Relaxed structures from a DFT study of a neutral Si atom on Ga's site in clean GaN(10-10)

They can include metastable forms and reference structures, such as a clean host or a free molecule. Learned potentials proposed many of the starting structures, and made any amorphous part.

A slab (Ga79H16N80Si, net moment 1 μB), relaxed in r2SCAN+rVV10 with the first 48 atoms held:
176
Lattice="12.7076 0 0 0 10.3482 0 0 0 27.5" pbc="T T F"
H 0 4.658 6
H 3.177 4.658 6
H 6.354 4.658 6
H 9.531 4.658 6
H 0 9.832 6
H 3.177 9.832 6
H 6.354 9.832 6
H 9.531 9.832 6
H 0 2.281 6.529
H 3.177 2.281 6.529
H 6.354 2.281 6.529
H 9.531 2.281 6.529
H 0 7.455 6.529
H 3.177 7.455 6.529
H 6.354 7.455 6.529
H 9.531 7.455 6.529
Ga 0 0 7.483
Ga 3.177 0 7.483
Ga 6.354 0 7.483
Ga 9.531 0 7.483
N 0 1.949 7.483
N 3.177 1.949 7.483
N 6.354 1.949 7.483
N 9.531 1.949 7.483
Ga 0 5.174 7.483
Ga 3.177 5.174 7.483
Ga 6.354 5.174 7.483
Ga 9.531 5.174 7.483
N 0 7.123 7.483
N 3.177 7.123 7.483
N 6.354 7.123 7.483
N 9.531 7.123 7.483
Ga 1.589 2.587 8.4
Ga 4.765 2.587 8.4
Ga 7.942 2.587 8.4
Ga 11.119 2.587 8.4
N 1.589 4.536 8.4
N 4.765 4.536 8.4
N 7.942 4.536 8.4
N 11.119 4.536 8.4
Ga 1.589 7.761 8.4
Ga 4.765 7.761 8.4
Ga 7.942 7.761 8.4
Ga 11.119 7.761 8.4
N 1.589 9.71 8.4
N 4.765 9.71 8.4
N 7.942 9.71 8.4
N 11.119 9.71 8.4
N 1.587 1.931 10.217
N 4.765 1.931 10.217
N 7.944 1.931 10.217
N 11.119 1.931 10.219
Ga 1.587 5.148 10.229
Ga 4.765 5.148 10.229
Ga 7.944 5.148 10.229
Ga 11.119 5.148 10.229
N 1.588 7.105 10.218
N 4.765 7.105 10.217
N 7.943 7.105 10.218
N 11.119 7.105 10.218
Ga 1.588 10.322 10.23
Ga 4.765 10.322 10.23
Ga 7.943 10.322 10.23
Ga 11.119 10.322 10.231
Ga 0 2.571 11.149
Ga 3.175 2.571 11.143
Ga 6.355 2.571 11.143
Ga 9.531 2.571 11.149
Ga 0 7.746 11.146
Ga 3.176 7.746 11.144
Ga 6.354 7.746 11.144
Ga 9.531 7.746 11.146
N -0.001 4.518 11.156
N 3.176 4.518 11.153
N 6.355 4.518 11.153
N 9.532 4.518 11.156
N 0 9.693 11.159
N 3.177 9.693 11.157
N 6.354 9.693 11.157
N 9.531 9.693 11.159
N 0.001 1.93 12.986
N 3.175 1.929 12.976
N 6.356 1.929 12.976
N 9.53 1.93 12.986
Ga 3.175 5.152 12.984
Ga 6.356 5.152 12.984
Ga 9.533 5.152 12.988
Ga 12.705 5.152 12.988
N 0 7.104 12.981
N 3.176 7.104 12.978
N 6.355 7.104 12.978
N 9.531 7.104 12.981
Ga 0 10.327 12.993
Ga 3.176 10.327 12.989
Ga 6.354 10.327 12.989
Ga 9.53 10.327 12.993
Ga 1.592 2.571 13.899
Ga 4.765 2.573 13.881
Ga 7.939 2.571 13.899
Ga 11.119 2.572 13.898
N 1.586 4.518 13.898
N 4.765 4.519 13.891
N 7.945 4.518 13.898
N 11.119 4.518 13.906
Ga 1.588 7.749 13.891
Ga 4.765 7.748 13.887
Ga 7.942 7.749 13.891
Ga 11.119 7.746 13.894
N 1.59 9.695 13.908
N 4.765 9.693 13.903
N 7.941 9.695 13.908
N 11.119 9.693 13.907
N 1.601 1.927 15.747
N 4.765 1.922 15.715
N 7.929 1.927 15.747
N 11.119 1.927 15.744
Ga 1.583 5.145 15.743
Ga 4.765 5.148 15.735
Ga 7.948 5.145 15.743
N 1.589 7.102 15.734
N 4.765 7.104 15.73
N 7.942 7.102 15.734
N 11.119 7.098 15.737
Ga 11.119 5.141 15.757
Ga 1.592 10.318 15.76
Ga 4.765 10.316 15.753
Ga 7.938 10.318 15.76
Ga 11.119 10.317 15.757
Ga 0.008 2.586 16.614
Ga 3.205 2.593 16.616
Ga 6.326 2.593 16.616
Ga 9.523 2.586 16.614
N 3.174 4.526 16.624
N 6.357 4.526 16.624
Ga 0.001 7.758 16.612
Ga 3.179 7.76 16.611
Ga 6.352 7.76 16.611
Ga 9.53 7.758 16.612
N 0.002 4.523 16.657
N 9.529 4.523 16.657
N 0.001 9.695 16.657
N 3.181 9.7 16.667
N 6.35 9.7 16.667
N 9.53 9.695 16.657
N 0.021 1.899 18.512
N 3.289 1.944 18.525
N 6.241 1.944 18.525
N 9.509 1.899 18.512
Ga 3.182 5.091 18.542
Ga 6.349 5.091 18.542
N 3.184 7.042 18.506
N 6.347 7.042 18.506
N 0.005 7.073 18.51
N 9.526 7.073 18.51
Ga 0.006 5.123 18.588
Ga 9.525 5.123 18.588
Ga 0.004 10.3 18.584
Ga 3.197 10.318 18.599
Ga 6.334 10.318 18.599
Ga 9.527 10.3 18.584
Ga 1.628 2.704 19.142
Ga 7.902 2.704 19.142
Ga 11.119 2.709 19.14
Ga 1.602 7.889 19.135
Ga 4.765 7.876 19.129
Ga 7.929 7.889 19.135
Ga 11.119 7.891 19.14
N 4.765 4.311 19.197
Si 4.765 2.627 19.337
N 1.602 4.498 19.372
N 7.929 4.498 19.372
N 11.119 4.503 19.378
N 1.6 9.686 19.371
N 4.765 9.658 19.388
N 7.93 9.686 19.371
N 11.119 9.685 19.381

A slab (Ga79H16N80Si, net moment 1 μB), relaxed in r2SCAN+rVV10 with the first 48 atoms held:
176
Lattice="12.7076 0 0 0 10.3482 0 0 0 27.5" pbc="T T F"
H 0 4.658 6
H 3.177 4.658 6
H 6.354 4.658 6
H 9.531 4.658 6
H 0 9.832 6
H 3.177 9.832 6
H 6.354 9.832 6
H 9.531 9.832 6
H 0 2.281 6.529
H 3.177 2.281 6.529
H 6.354 2.281 6.529
H 9.531 2.281 6.529
H 0 7.455 6.529
H 3.177 7.455 6.529
H 6.354 7.455 6.529
H 9.531 7.455 6.529
Ga 0 0 7.483
Ga 3.177 0 7.483
Ga 6.354 0 7.483
Ga 9.531 0 7.483
N 0 1.949 7.483
N 3.177 1.949 7.483
N 6.354 1.949 7.483
N 9.531 1.949 7.483
Ga 0 5.174 7.483
Ga 3.177 5.174 7.483
Ga 6.354 5.174 7.483
Ga 9.531 5.174 7.483
N 0 7.123 7.483
N 3.177 7.123 7.483
N 6.354 7.123 7.483
N 9.531 7.123 7.483
Ga 1.589 2.587 8.4
Ga 4.765 2.587 8.4
Ga 7.942 2.587 8.4
Ga 11.119 2.587 8.4
N 1.589 4.536 8.4
N 4.765 4.536 8.4
N 7.942 4.536 8.4
N 11.119 4.536 8.4
Ga 1.589 7.761 8.4
Ga 4.765 7.761 8.4
Ga 7.942 7.761 8.4
Ga 11.119 7.761 8.4
N 1.589 9.71 8.4
N 4.765 9.71 8.4
N 7.942 9.71 8.4
N 11.119 9.71 8.4
N 1.588 1.931 10.217
N 4.766 1.931 10.217
N 7.942 1.93 10.216
N 11.119 1.93 10.216
Ga 1.588 5.148 10.23
Ga 4.766 5.148 10.23
Ga 7.943 5.148 10.23
Ga 11.119 5.148 10.23
N 1.588 7.105 10.217
N 4.766 7.105 10.218
N 7.942 7.105 10.219
N 11.119 7.105 10.218
Ga 1.588 10.322 10.229
Ga 4.766 10.322 10.229
Ga 7.942 10.321 10.23
Ga 11.12 10.321 10.23
Ga -0.001 2.571 11.144
Ga 3.177 2.573 11.141
Ga 6.355 2.572 11.143
Ga 9.531 2.572 11.144
Ga 0 7.744 11.148
Ga 3.177 7.745 11.145
Ga 6.354 7.745 11.148
Ga 9.531 7.744 11.149
N 0 4.518 11.157
N 3.177 4.519 11.156
N 6.354 4.519 11.158
N 9.531 4.519 11.158
N 0.002 9.692 11.159
N 3.177 9.693 11.156
N 6.352 9.692 11.159
N 9.53 9.691 11.155
N 3.177 1.932 12.975
N 6.356 1.928 12.976
N 9.531 1.928 12.975
N 12.706 1.927 12.976
Ga 3.176 5.154 12.988
Ga 6.355 5.154 12.991
Ga 9.532 5.152 12.992
Ga 12.706 5.153 12.992
N 0 7.104 12.981
N 3.176 7.104 12.977
N 6.352 7.106 12.985
N 9.532 7.103 12.983
Ga 0 10.324 12.993
Ga 3.176 10.329 12.984
Ga 6.354 10.325 12.991
Ga 9.532 10.325 12.986
Ga 1.585 2.576 13.881
Ga 4.768 2.578 13.879
Ga 7.945 2.573 13.887
Ga 11.117 2.572 13.89
N 1.589 4.52 13.904
N 4.765 4.523 13.905
N 7.942 4.518 13.906
N 11.119 4.518 13.907
Ga 1.589 7.742 13.895
Ga 4.759 7.743 13.897
Ga 7.944 7.744 13.897
Ga 11.122 7.743 13.904
N 1.598 9.691 13.909
N 4.757 9.692 13.909
N 7.943 9.691 13.902
N 11.117 9.691 13.901
N 1.582 1.922 15.72
N 4.774 1.924 15.719
N 7.945 1.924 15.729
N 11.116 1.921 15.727
N 1.594 7.103 15.731
N 4.745 7.114 15.744
N 7.943 7.099 15.742
N 11.127 7.1 15.743
Ga 1.571 10.319 15.747
Ga 4.778 10.32 15.743
Ga 7.953 10.315 15.75
Ga 1.588 5.143 15.758
Ga 7.947 5.143 15.758
Ga 11.122 5.147 15.762
Ga 4.758 5.151 15.758
Ga 11.115 10.31 15.752
Ga 3.177 2.579 16.569
Ga 6.36 2.597 16.595
Ga 9.534 2.583 16.611
Ga 12.701 2.593 16.601
Ga 6.348 7.747 16.609
Ga 9.54 7.755 16.621
N 6.358 9.686 16.636
N 12.704 9.682 16.63
N 0.002 4.524 16.66
N 3.177 4.504 16.655
N 6.351 4.532 16.657
N 9.532 4.52 16.662
Ga 0.022 7.741 16.659
Ga 3.145 7.746 16.662
N 3.179 9.744 16.719
N 9.53 9.693 16.664
N 3.187 1.742 18.453
N 6.363 1.892 18.481
N 9.532 1.896 18.506
N 12.694 1.873 18.475
N 0.041 7.09 18.519
N 3.155 7.059 18.5
N 6.333 7.086 18.529
N 9.531 7.079 18.519
Ga 0.032 10.275 18.536
Si 3.157 10.277 18.459
Ga 6.342 10.307 18.531
Ga 0.022 5.145 18.609
Ga 3.169 5.126 18.595
Ga 6.338 5.121 18.596
Ga 9.536 5.131 18.595
Ga 9.54 10.297 18.598
Ga 1.594 2.634 19.097
Ga 4.752 2.66 19.101
Ga 7.945 2.719 19.134
Ga 11.129 2.715 19.134
Ga 4.716 7.889 19.098
Ga 7.941 7.89 19.145
Ga 11.153 7.872 19.147
N 1.727 9.724 19.167
N 4.63 9.726 19.172
N 1.604 4.417 19.346
N 4.75 4.444 19.359
N 7.937 4.511 19.381
N 11.129 4.505 19.382
N 7.911 9.689 19.374
N 11.151 9.675 19.369
Ga 1.619 7.837 19.54

A slab (Ga79H16N80Si, net moment 1 μB), relaxed in r2SCAN+rVV10 with the first 48 atoms held:
176
Lattice="12.7076 0 0 0 10.3482 0 0 0 27.5" pbc="T T F"
H 0 4.658 6
H 3.177 4.658 6
H 6.354 4.658 6
H 9.531 4.658 6
H 0 9.832 6
H 3.177 9.832 6
H 6.354 9.832 6
H 9.531 9.832 6
H 0 2.281 6.529
H 3.177 2.281 6.529
H 6.354 2.281 6.529
H 9.531 2.281 6.529
H 0 7.455 6.529
H 3.177 7.455 6.529
H 6.354 7.455 6.529
H 9.531 7.455 6.529
Ga 0 0 7.483
Ga 3.177 0 7.483
Ga 6.354 0 7.483
Ga 9.531 0 7.483
N 0 1.949 7.483
N 3.177 1.949 7.483
N 6.354 1.949 7.483
N 9.531 1.949 7.483
Ga 0 5.174 7.483
Ga 3.177 5.174 7.483
Ga 6.354 5.174 7.483
Ga 9.531 5.174 7.483
N 0 7.123 7.483
N 3.177 7.123 7.483
N 6.354 7.123 7.483
N 9.531 7.123 7.483
Ga 1.589 2.587 8.4
Ga 4.765 2.587 8.4
Ga 7.942 2.587 8.4
Ga 11.119 2.587 8.4
N 1.589 4.536 8.4
N 4.765 4.536 8.4
N 7.942 4.536 8.4
N 11.119 4.536 8.4
Ga 1.589 7.761 8.4
Ga 4.765 7.761 8.4
Ga 7.942 7.761 8.4
Ga 11.119 7.761 8.4
N 1.589 9.71 8.4
N 4.765 9.71 8.4
N 7.942 9.71 8.4
N 11.119 9.71 8.4
N 1.588 1.931 10.217
N 4.766 1.931 10.217
N 7.943 1.93 10.216
N 11.119 1.93 10.216
Ga 1.588 5.149 10.229
Ga 4.766 5.148 10.229
Ga 7.942 5.148 10.23
Ga 11.119 5.148 10.23
N 1.588 7.105 10.218
N 4.766 7.105 10.217
N 7.942 7.105 10.218
N 11.119 7.106 10.219
Ga 1.588 10.322 10.229
Ga 4.766 10.322 10.229
Ga 7.942 10.321 10.23
Ga 11.12 10.321 10.23
Ga 3.177 2.573 11.141
Ga 6.355 2.571 11.143
Ga 9.53 2.572 11.144
Ga 12.706 2.572 11.143
Ga 0 7.745 11.148
Ga 3.177 7.745 11.144
Ga 6.354 7.745 11.147
Ga 9.53 7.744 11.149
N 0 4.519 11.158
N 3.177 4.519 11.156
N 6.354 4.518 11.158
N 9.531 4.519 11.158
N 0.002 9.692 11.159
N 3.177 9.693 11.156
N 6.352 9.692 11.159
N 9.531 9.691 11.155
N 3.177 1.932 12.975
N 6.355 1.927 12.976
N 9.531 1.928 12.976
N 12.706 1.929 12.976
Ga 3.178 5.154 12.988
Ga 6.356 5.153 12.991
Ga 9.529 5.153 12.992
Ga 12.706 5.155 12.991
N 0.002 7.106 12.985
N 3.178 7.104 12.977
N 6.354 7.105 12.981
N 9.529 7.104 12.984
Ga 0 10.325 12.991
Ga 3.178 10.33 12.984
Ga 6.354 10.324 12.992
Ga 9.53 10.325 12.986
Ga 1.585 2.579 13.879
Ga 4.769 2.577 13.88
Ga 7.944 2.573 13.89
Ga 11.116 2.573 13.887
N 1.589 4.524 13.905
N 4.765 4.521 13.904
N 7.942 4.518 13.908
N 11.119 4.519 13.907
Ga 1.595 7.743 13.897
Ga 4.765 7.742 13.895
Ga 7.939 7.744 13.904
Ga 11.117 7.745 13.896
N 1.596 9.692 13.909
N 4.756 9.691 13.909
N 7.944 9.691 13.901
N 11.118 9.692 13.903
N 1.58 1.924 15.719
N 4.772 1.923 15.72
N 7.945 1.921 15.728
N 11.117 1.925 15.729
N 1.608 7.114 15.743
N 4.76 7.104 15.731
N 7.934 7.101 15.743
N 11.118 7.099 15.742
Ga 1.577 10.321 15.743
Ga 4.783 10.32 15.747
Ga 11.109 10.316 15.75
Ga 4.766 5.144 15.758
Ga 7.939 5.148 15.762
Ga 11.114 5.143 15.758
Ga 1.596 5.151 15.757
Ga 7.946 10.31 15.752
Ga 3.177 2.58 16.569
Ga 6.36 2.594 16.601
Ga 9.528 2.584 16.611
Ga 12.702 2.598 16.595
Ga 0.005 7.748 16.608
Ga 9.522 7.756 16.62
N 6.357 9.683 16.631
N 12.704 9.687 16.636
N 0.003 4.533 16.657
N 3.177 4.505 16.655
N 6.352 4.525 16.66
N 9.53 4.52 16.662
Ga 3.208 7.746 16.662
Ga 6.332 7.742 16.659
N 3.174 9.744 16.72
N 9.532 9.694 16.664
N 3.168 1.743 18.454
N 6.368 1.874 18.476
N 9.53 1.897 18.506
N 12.699 1.894 18.482
N 0.021 7.087 18.53
N 3.199 7.06 18.499
N 6.313 7.091 18.521
N 9.531 7.08 18.519
Ga 0.013 10.309 18.531
Si 3.197 10.279 18.46
Ga 6.322 10.277 18.536
Ga 0.016 5.122 18.596
Ga 3.186 5.127 18.594
Ga 6.332 5.145 18.609
Ga 9.525 5.132 18.595
Ga 9.522 10.298 18.599
Ga 4.759 2.636 19.097
Ga 1.602 2.662 19.101
Ga 7.933 2.716 19.134
Ga 11.117 2.72 19.134
Ga 1.638 7.89 19.1
Ga 7.909 7.873 19.148
Ga 11.121 7.892 19.145
N 1.724 9.727 19.175
N 4.627 9.725 19.168
N 4.75 4.419 19.346
N 1.605 4.446 19.359
N 7.933 4.507 19.382
N 11.125 4.512 19.381
N 7.91 9.676 19.369
N 11.152 9.69 19.374
Ga 4.735 7.837 19.539

A slab (Ga79H16N80Si, net moment 1 μB), relaxed in r2SCAN+rVV10 with the first 48 atoms held:
176
Lattice="12.7076 0 0 0 10.3482 0 0 0 27.5" pbc="T T F"
H 0 4.658 6
H 3.177 4.658 6
H 6.354 4.658 6
H 9.531 4.658 6
H 0 9.832 6
H 3.177 9.832 6
H 6.354 9.832 6
H 9.531 9.832 6
H 0 2.281 6.529
H 3.177 2.281 6.529
H 6.354 2.281 6.529
H 9.531 2.281 6.529
H 0 7.455 6.529
H 3.177 7.455 6.529
H 6.354 7.455 6.529
H 9.531 7.455 6.529
Ga 0 0 7.483
Ga 3.177 0 7.483
Ga 6.354 0 7.483
Ga 9.531 0 7.483
N 0 1.949 7.483
N 3.177 1.949 7.483
N 6.354 1.949 7.483
N 9.531 1.949 7.483
Ga 0 5.174 7.483
Ga 3.177 5.174 7.483
Ga 6.354 5.174 7.483
Ga 9.531 5.174 7.483
N 0 7.123 7.483
N 3.177 7.123 7.483
N 6.354 7.123 7.483
N 9.531 7.123 7.483
Ga 1.589 2.587 8.4
Ga 4.765 2.587 8.4
Ga 7.942 2.587 8.4
Ga 11.119 2.587 8.4
N 1.589 4.536 8.4
N 4.765 4.536 8.4
N 7.942 4.536 8.4
N 11.119 4.536 8.4
Ga 1.589 7.761 8.4
Ga 4.765 7.761 8.4
Ga 7.942 7.761 8.4
Ga 11.119 7.761 8.4
N 1.589 9.71 8.4
N 4.765 9.71 8.4
N 7.942 9.71 8.4
N 11.119 9.71 8.4
N 1.587 1.931 10.217
N 4.766 1.931 10.218
N 7.941 1.932 10.222
N 11.122 1.932 10.222
Ga 1.586 5.148 10.228
Ga 4.767 5.148 10.228
Ga 7.943 5.147 10.229
Ga 11.119 5.147 10.23
N 1.587 7.105 10.217
N 4.766 7.105 10.217
N 7.942 7.105 10.217
N 11.12 7.105 10.217
Ga 1.587 10.322 10.229
Ga 4.766 10.322 10.228
Ga 7.943 10.322 10.23
Ga 11.119 10.322 10.23
Ga 3.176 2.572 11.138
Ga 0 7.746 11.146
Ga 3.176 7.746 11.141
Ga 6.354 7.747 11.144
Ga 9.531 7.746 11.146
Ga 0.003 2.571 11.154
Ga 6.352 2.571 11.151
Ga 9.532 2.572 11.151
N 0 4.517 11.156
N 3.177 4.519 11.152
N 6.354 4.517 11.155
N 9.53 4.518 11.155
N 0.001 9.694 11.158
N 3.177 9.692 11.153
N 6.353 9.694 11.156
N 9.531 9.693 11.156
N 0.013 1.928 12.998
N 3.175 1.924 12.97
N 6.343 1.929 12.996
N 9.534 1.931 12.986
Ga 3.175 5.158 12.98
Ga 6.357 5.155 12.984
Ga 9.531 5.152 12.989
Ga 12.704 5.154 12.988
N 0.001 7.105 12.978
N 3.176 7.108 12.975
N 6.352 7.106 12.977
N 9.53 7.103 12.977
Ga 3.175 10.321 12.984
Ga 6.355 10.324 12.99
Ga 9.533 10.327 12.99
Ga 12.706 10.323 12.992
Ga 1.604 2.579 13.891
Ga 4.747 2.58 13.882
Ga 7.942 2.575 13.895
Ga 11.127 2.574 13.907
N 1.59 4.517 13.892
N 4.765 4.518 13.888
N 7.94 4.519 13.9
N 11.119 4.519 13.899
Ga 1.588 7.742 13.895
Ga 4.764 7.742 13.892
Ga 7.943 7.746 13.891
Ga 11.118 7.746 13.893
N 1.589 9.697 13.907
N 4.764 9.697 13.905
N 7.943 9.692 13.899
N 11.119 9.692 13.902
N 7.923 1.925 15.734
N 11.153 1.929 15.743
Ga 1.583 5.109 15.749
Ga 4.764 5.111 15.742
N 1.595 7.065 15.729
N 4.757 7.065 15.726
N 7.937 7.1 15.731
N 11.12 7.097 15.729
N 1.715 1.968 15.782
N 4.639 1.974 15.774
Ga 7.942 5.141 15.753
Ga 11.121 5.137 15.754
Ga 1.6 10.312 15.758
Ga 4.747 10.317 15.752
Ga 7.942 10.314 15.751
Ga 11.126 10.32 15.756
Si 3.167 2.574 16.605
Ga 6.336 2.585 16.617
Ga 9.54 2.578 16.614
N 3.179 4.343 16.602
N 0.001 4.513 16.641
N 6.348 4.516 16.648
N 9.528 4.517 16.646
Ga 3.176 7.739 16.6
Ga 0.005 7.754 16.608
Ga 6.344 7.754 16.604
Ga 9.532 7.76 16.607
N 0.011 9.701 16.643
N 3.177 9.666 16.629
N 6.341 9.702 16.637
N 9.531 9.699 16.649
Ga 0.041 2.584 16.678
N 3.187 1.948 18.253
N 0.02 1.91 18.511
N 6.352 1.901 18.493
N 9.528 1.904 18.502
N 3.185 7.045 18.471
N 6.342 7.082 18.497
N 9.527 7.075 18.494
N 12.704 7.067 18.487
Ga 3.165 10.34 18.533
Ga 0.012 5.109 18.584
Ga 3.152 5.093 18.615
Ga 6.345 5.134 18.588
Ga 9.533 5.128 18.582
Ga 0.003 10.327 18.598
Ga 6.352 10.308 18.577
Ga 9.533 10.308 18.587
Ga 4.736 2.705 19.089
Ga 7.942 2.723 19.135
Ga 11.139 2.71 19.138
Ga 1.593 7.877 19.11
Ga 4.747 7.91 19.118
Ga 7.94 7.892 19.13
Ga 11.123 7.889 19.13
N 1.581 4.495 19.35
N 1.604 9.671 19.331
N 4.745 9.707 19.347
N 4.76 4.492 19.365
N 7.936 4.516 19.373
N 11.116 4.507 19.368
N 7.937 9.684 19.37
N 11.121 9.68 19.374
Ga 1.61 2.631 19.508

A slab (Ga79H16N80Si, net moment 1 μB), relaxed in r2SCAN+rVV10 with the first 48 atoms held:
176
Lattice="12.7076 0 0 0 10.3482 0 0 0 27.5" pbc="T T F"
H 0 4.658 6
H 3.177 4.658 6
H 6.354 4.658 6
H 9.531 4.658 6
H 0 9.832 6
H 3.177 9.832 6
H 6.354 9.832 6
H 9.531 9.832 6
H 0 2.281 6.529
H 3.177 2.281 6.529
H 6.354 2.281 6.529
H 9.531 2.281 6.529
H 0 7.455 6.529
H 3.177 7.455 6.529
H 6.354 7.455 6.529
H 9.531 7.455 6.529
Ga 0 0 7.483
Ga 3.177 0 7.483
Ga 6.354 0 7.483
Ga 9.531 0 7.483
N 0 1.949 7.483
N 3.177 1.949 7.483
N 6.354 1.949 7.483
N 9.531 1.949 7.483
Ga 0 5.174 7.483
Ga 3.177 5.174 7.483
Ga 6.354 5.174 7.483
Ga 9.531 5.174 7.483
N 0 7.123 7.483
N 3.177 7.123 7.483
N 6.354 7.123 7.483
N 9.531 7.123 7.483
Ga 1.589 2.587 8.4
Ga 4.765 2.587 8.4
Ga 7.942 2.587 8.4
Ga 11.119 2.587 8.4
N 1.589 4.536 8.4
N 4.765 4.536 8.4
N 7.942 4.536 8.4
N 11.119 4.536 8.4
Ga 1.589 7.761 8.4
Ga 4.765 7.761 8.4
Ga 7.942 7.761 8.4
Ga 11.119 7.761 8.4
N 1.589 9.71 8.4
N 4.765 9.71 8.4
N 7.942 9.71 8.4
N 11.119 9.71 8.4
N 1.586 1.931 10.217
N 4.767 1.931 10.217
N 7.942 1.932 10.222
N 11.12 1.932 10.222
Ga 1.586 5.148 10.228
Ga 4.767 5.148 10.228
Ga 7.944 5.147 10.229
Ga 11.118 5.147 10.229
N 1.587 7.105 10.216
N 4.766 7.105 10.216
N 7.943 7.105 10.217
N 11.119 7.105 10.217
Ga 1.587 10.322 10.229
Ga 4.767 10.322 10.229
Ga 7.943 10.322 10.23
Ga 11.118 10.322 10.23
Ga 3.177 2.572 11.137
Ga -0.001 7.747 11.145
Ga 3.177 7.746 11.141
Ga 6.355 7.747 11.145
Ga 9.531 7.746 11.147
Ga 0.001 2.571 11.152
Ga 6.353 2.571 11.152
Ga 9.531 2.571 11.154
N -0.001 4.517 11.155
N 3.177 4.519 11.15
N 6.355 4.517 11.155
N 9.531 4.518 11.157
N 0 9.694 11.157
N 3.177 9.692 11.152
N 6.354 9.694 11.157
N 9.531 9.694 11.158
N 0.009 1.928 12.995
N 3.177 1.925 12.968
N 6.345 1.928 12.995
N 9.531 1.931 12.992
Ga 3.177 5.158 12.979
Ga 6.359 5.155 12.985
Ga 9.531 5.151 12.991
Ga 12.703 5.154 12.985
N 0 7.106 12.977
N 3.177 7.108 12.974
N 6.354 7.106 12.977
N 9.531 7.103 12.978
Ga 3.177 10.321 12.983
Ga 6.357 10.323 12.991
Ga 9.531 10.327 12.992
Ga 12.705 10.323 12.991
Ga 1.603 2.58 13.882
Ga 4.751 2.58 13.882
Ga 7.938 2.574 13.907
Ga 11.124 2.574 13.908
N 1.589 4.517 13.887
N 4.765 4.518 13.887
N 7.941 4.518 13.901
N 11.12 4.518 13.901
Ga 1.588 7.741 13.892
Ga 4.766 7.742 13.892
Ga 7.943 7.746 13.893
Ga 11.118 7.746 13.893
N 1.589 9.696 13.904
N 4.765 9.696 13.904
N 7.943 9.692 13.903
N 11.119 9.692 13.903
N 7.912 1.927 15.748
N 11.15 1.927 15.749
Ga 1.585 5.109 15.742
Ga 4.769 5.109 15.742
N 1.594 7.064 15.725
N 4.76 7.064 15.725
N 7.939 7.097 15.732
N 11.122 7.097 15.731
N 1.712 1.971 15.769
N 4.642 1.971 15.769
Ga 7.941 5.137 15.756
Ga 11.12 5.137 15.756
Ga 1.603 10.314 15.752
Ga 4.751 10.314 15.752
Ga 7.939 10.317 15.756
Ga 11.123 10.317 15.756
Si 3.177 2.574 16.585
Ga 9.531 2.578 16.62
N 3.177 4.342 16.592
N 0.004 4.513 16.645
N 6.349 4.513 16.645
N 9.531 4.516 16.649
Ga 3.177 7.736 16.595
Ga 0.008 7.753 16.607
Ga 6.346 7.753 16.607
Ga 9.531 7.758 16.61
N 0.013 9.701 16.643
N 3.177 9.662 16.622
N 6.34 9.701 16.642
Ga 0.038 2.583 16.661
Ga 6.317 2.583 16.659
N 9.531 9.697 16.652
N 3.177 1.937 18.22
N 0.032 1.907 18.522
N 6.322 1.907 18.521
N 9.531 1.903 18.51
N 3.177 7.046 18.466
N 0.004 7.071 18.493
N 6.349 7.071 18.493
N 9.531 7.073 18.497
Ga 3.176 10.33 18.522
Ga 0.012 5.115 18.585
Ga 3.176 5.095 18.605
Ga 6.342 5.115 18.585
Ga 9.531 5.124 18.585
Ga 0.005 10.317 18.59
Ga 6.349 10.316 18.59
Ga 9.531 10.307 18.589
Ga 7.925 2.712 19.143
Ga 11.137 2.712 19.143
Ga 1.6 7.889 19.114
Ga 4.753 7.891 19.114
Ga 7.938 7.888 19.131
Ga 11.123 7.888 19.131
Ga 1.663 2.651 19.316
Ga 4.691 2.654 19.303
N 1.591 4.49 19.346
N 4.762 4.49 19.348
N 1.609 9.686 19.339
N 4.745 9.687 19.339
N 7.94 4.508 19.371
N 11.122 4.508 19.371
N 7.938 9.681 19.372
N 11.124 9.68 19.372
